Relaxed surfaces of CHf2I2 (P-3c1)

Miller indices refer to the conventional cell with roughly a = 9.5 Å, c = 20.4 Å. A slab's termination, or an adsorbate's site, needn't be the most stable one. Unless it was free, the lattice is the bulk crystal's, which may come from another functional.

A (0001) slab (14 C, 28 Hf and 28 I atoms), relaxed in r2SCAN+rVV10:
70
Lattice="9.4788 0 0 -4.7394 8.2089 0 0 0 31.7134" pbc="T T F"
I 5.416 0.782 7.512
I -0.677 1.954 7.512
I 2.708 3.128 7.512
I 6.094 4.3 7.512
I 0 5.473 7.511
I 3.385 6.646 7.512
I -2.709 7.818 7.512
Hf 7.447 0.391 9.618
Hf 1.354 1.564 9.618
Hf 4.739 2.736 9.619
Hf -1.354 3.908 9.619
Hf 2.031 5.082 9.619
Hf 5.417 6.254 9.618
Hf -0.678 7.427 9.619
C 0 0 10.731
C 3.385 1.173 10.732
C 6.77 2.344 10.732
C 0.679 3.519 10.732
C 4.063 4.691 10.732
C -2.031 5.861 10.732
C 1.352 7.037 10.732
Hf 5.415 0.783 11.848
Hf -0.676 1.956 11.845
Hf 2.71 3.128 11.848
Hf 6.094 4.298 11.848
Hf 0 5.473 11.848
Hf 3.384 6.645 11.845
Hf -2.708 7.817 11.845
I 7.449 0.399 13.945
I 1.36 1.559 13.945
I 5.409 6.251 13.945
I 4.739 2.736 13.965
I -1.35 3.91 13.96
I 2.028 5.084 13.96
I -0.678 7.423 13.96
I 0 5.473 17.748
I 4.062 0.786 17.753
I 0.67 1.958 17.769
I 6.768 3.125 17.753
I 3.389 4.299 17.753
I -3.379 6.65 17.769
I 2.709 7.81 17.769
Hf 2.032 0.392 19.869
Hf 8.123 1.563 19.869
Hf 4.739 2.736 19.865
Hf 1.354 3.911 19.866
Hf -2.03 5.081 19.866
Hf 4.063 6.253 19.869
Hf 0.675 7.426 19.866
C 0 0 20.983
C 6.092 1.172 20.981
C 2.708 2.347 20.981
C -0.676 3.518 20.981
C 5.418 4.69 20.981
C 2.031 5.864 20.981
C -1.355 7.036 20.981
Hf 4.062 0.782 22.094
Hf 0.677 1.955 22.095
Hf 6.771 3.126 22.094
Hf 3.386 4.301 22.094
Hf 0 5.473 22.094
Hf -3.385 6.645 22.095
Hf 2.708 7.818 22.095
I 2.031 0.391 24.202
I 8.125 1.563 24.202
I 4.739 2.736 24.202
I 1.354 3.909 24.202
I -2.031 5.081 24.202
I 4.063 6.254 24.202
I 0.677 7.427 24.202
